Relaxed structures: P-31m Ta2N(10-10) on Im-3m W(110)

3 cells of Ta2N(10-10) on 11 of W(110), with [1-210] along [1-13]; the film is strained by +0.3% and −0.8% in the plane and +0.2% along its normal. The learned potential PET-MAD placed the film on the substrate, for up to three pairs of terminations. DFT then relaxed up to 6 Å on each side of the interface, with the rest of the substrate held and the rest of the film rigid, and the same atoms of each slab alone.

The interface (27 N, 54 Ta and 66 W atoms), relaxed in r2SCAN+rVV10:
147
Lattice="0.9119 5.1584 0 -14.5901 2.5792 0 0 0 40.32" pbc="T T F"
W -7.294 1.292 7.403
W -4.559 1.292 7.403
W -1.823 1.292 7.403
W -13.677 3.871 7.403
W -10.942 3.871 7.403
W -8.206 3.871 7.403
W -5.47 3.871 7.403
W -2.735 3.871 7.403
W 0.001 3.872 7.403
W -11.854 6.451 7.403
W -9.118 6.451 7.403
W 0.001 0.001 9.554
W -11.853 2.58 9.554
W -9.118 2.58 9.554
W -6.382 2.58 9.554
W -3.646 2.58 9.554
W -0.911 2.58 9.554
W -12.765 5.16 9.554
W -10.029 5.16 9.554
W -7.294 5.16 9.554
W -4.558 5.16 9.554
W -1.822 5.16 9.554
W -7.295 1.29 11.782
W -4.559 1.29 11.782
W -1.824 1.29 11.782
W -13.678 3.869 11.782
W -10.943 3.869 11.782
W -8.207 3.869 11.782
W -5.471 3.869 11.782
W -2.736 3.869 11.782
W 0 3.869 11.782
W -11.854 6.448 11.782
W -9.119 6.448 11.782
W -0.003 0.009 14.025
W -11.852 2.57 14.025
W -9.128 2.578 14.02
W -6.389 2.577 14.005
W -3.641 2.588 14.015
W -0.91 2.587 14.02
W -7.302 5.15 14.015
W -12.766 5.158 14.018
W -10.033 5.151 14.02
W -4.553 5.161 14.004
W -1.815 5.16 14.02
W -4.526 1.311 16.209
W -13.667 3.885 16.246
W -5.471 3.869 16.208
W -11.866 6.433 16.246
W -6.416 6.426 16.209
W -1.838 1.331 16.285
W -8.219 3.845 16.266
W -10.951 3.861 16.264
W -2.724 3.893 16.265
W 0.008 3.877 16.264
W -9.105 6.406 16.284
W -6.326 2.551 18.318
W -4.617 5.187 18.318
W -0.003 0.099 18.419
W -11.851 2.482 18.419
W -9.127 2.507 18.469
W -0.864 2.677 18.497
W -10.079 5.061 18.497
W -1.816 5.231 18.47
W -12.767 5.159 18.596
W -3.643 2.735 18.665
W -7.3 5.003 18.666
Ta -2.159 1.505 20.74
Ta -8.786 6.233 20.739
Ta -7.173 2.428 20.768
N -3.119 3.35 20.764
N -7.828 4.388 20.763
N -12.768 5.158 20.767
Ta -3.773 5.31 20.768
Ta -12.005 3.286 20.87
Ta -13.532 7.03 20.869
N -5.929 1.29 22.127
N -1.073 0.406 22.199
N -10.785 2.175 22.199
Ta -4.471 2.796 22.228
Ta -9.29 3.704 22.177
Ta -1.656 4.035 22.176
Ta -14.18 4.521 22.238
Ta -6.476 4.942 22.227
Ta -11.356 5.796 22.237
N -3.04 3.423 23.741
N -7.905 4.316 23.741
Ta -2.126 1.476 23.752
Ta -6.966 2.373 23.751
Ta -11.825 3.225 23.779
N -12.768 5.159 23.758
Ta -3.98 5.366 23.751
Ta -8.821 6.262 23.752
Ta -13.713 7.093 23.78
N -3.502 0.851 25.276
N -8.356 1.727 25.276
N -13.224 2.578 25.277
Ta -4.431 2.791 25.277
Ta -9.285 3.668 25.275
Ta -1.66 4.069 25.275
Ta -14.153 4.514 25.288
Ta -6.515 4.946 25.277
Ta -11.382 5.802 25.288
Ta -2.12 1.509 26.807
Ta -6.984 2.368 26.807
N -0.612 3.009 26.806
Ta -11.847 3.228 26.807
N -5.475 3.869 26.806
N -10.338 4.729 26.806
Ta -3.961 5.368 26.808
Ta -8.824 6.228 26.808
Ta -13.687 7.088 26.808
N -3.499 0.862 28.337
N -8.363 1.722 28.337
N -13.226 2.582 28.337
Ta -4.423 2.804 28.332
Ta -9.287 3.664 28.332
Ta -1.663 4.072 28.331
Ta -14.15 4.524 28.332
Ta -6.527 4.931 28.331
Ta -11.39 5.791 28.331
Ta -2.112 1.481 29.859
Ta -6.975 2.34 29.859
Ta -11.839 3.2 29.859
N -3.044 3.438 29.863
N -7.907 4.298 29.863
N -12.77 5.157 29.863
Ta -3.971 5.394 29.861
Ta -8.835 6.254 29.861
Ta -13.698 7.114 29.861
Ta -4.432 2.774 31.391
Ta -9.295 3.634 31.391
Ta -1.652 4.097 31.389
Ta -14.159 4.493 31.391
Ta -6.515 4.957 31.389
Ta -11.379 5.816 31.389
N -1.068 0.427 31.463
N -5.931 1.287 31.463
N -10.794 2.147 31.463
Ta -2.316 1.582 32.774
Ta -7.179 2.442 32.774
Ta -12.043 3.301 32.774
Ta -3.771 5.29 32.778
Ta -8.634 6.15 32.778
Ta -13.497 7.01 32.778
N -3.042 3.437 32.925
N -7.905 4.297 32.925
N -12.768 5.157 32.925

The strained slab of P-31m Ta2N(10-10) alone (27 N and 54 Ta atoms), relaxed in r2SCAN+rVV10:
81
Lattice="0.9119 5.1584 0 -14.5901 2.5792 0 0 0 25.6" pbc="T T F"
N -3.042 3.439 6.722
N -7.906 4.298 6.722
N -12.769 5.158 6.723
Ta -2.278 1.605 6.848
Ta -7.141 2.465 6.848
Ta -12.005 3.325 6.848
Ta -3.808 5.271 6.847
Ta -8.671 6.131 6.846
Ta -13.534 6.99 6.847
N -1.066 0.43 8.142
N -5.929 1.29 8.142
N -10.792 2.149 8.142
Ta -4.433 2.791 8.193
Ta -9.296 3.65 8.193
Ta -1.65 4.087 8.193
Ta -14.16 4.51 8.193
Ta -6.514 4.946 8.193
Ta -11.377 5.806 8.193
Ta -2.117 1.49 9.727
Ta -6.98 2.35 9.727
Ta -11.844 3.21 9.727
Ta -3.967 5.387 9.727
Ta -8.83 6.247 9.727
Ta -13.694 7.106 9.727
N -3.042 3.439 9.761
N -7.905 4.298 9.761
N -12.768 5.158 9.761
N -3.497 0.859 11.27
N -8.361 1.719 11.27
N -13.224 2.578 11.27
Ta -4.428 2.8 11.269
Ta -9.291 3.66 11.269
Ta -1.655 4.077 11.268
Ta -14.154 4.519 11.269
Ta -6.519 4.937 11.268
Ta -11.382 5.796 11.268
Ta -2.12 1.508 12.8
Ta -6.984 2.368 12.8
N -0.612 3.009 12.8
Ta -11.847 3.228 12.8
N -5.475 3.869 12.8
N -10.339 4.728 12.8
Ta -3.961 5.368 12.802
Ta -8.824 6.228 12.802
Ta -13.688 7.087 12.802
N -3.499 0.862 14.331
N -8.363 1.721 14.331
N -13.226 2.581 14.331
Ta -4.423 2.804 14.326
Ta -9.287 3.664 14.326
Ta -1.664 4.071 14.325
Ta -14.15 4.524 14.326
Ta -6.527 4.931 14.325
Ta -11.39 5.791 14.325
Ta -2.112 1.48 15.853
Ta -6.975 2.34 15.853
Ta -11.839 3.2 15.853
N -3.044 3.438 15.856
N -7.907 4.297 15.856
N -12.77 5.157 15.856
Ta -3.971 5.394 15.854
Ta -8.835 6.254 15.854
Ta -13.698 7.113 15.854
Ta -4.432 2.774 17.385
Ta -9.295 3.633 17.385
Ta -1.652 4.096 17.383
Ta -14.159 4.493 17.385
Ta -6.515 4.956 17.383
Ta -11.379 5.816 17.383
N -1.068 0.427 17.457
N -5.931 1.287 17.457
N -10.794 2.147 17.457
Ta -2.316 1.582 18.768
Ta -7.179 2.441 18.768
Ta -12.043 3.301 18.768
Ta -3.771 5.29 18.772
Ta -8.634 6.15 18.772
Ta -13.498 7.01 18.772
N -3.042 3.437 18.919
N -7.905 4.297 18.919
N -12.768 5.156 18.919
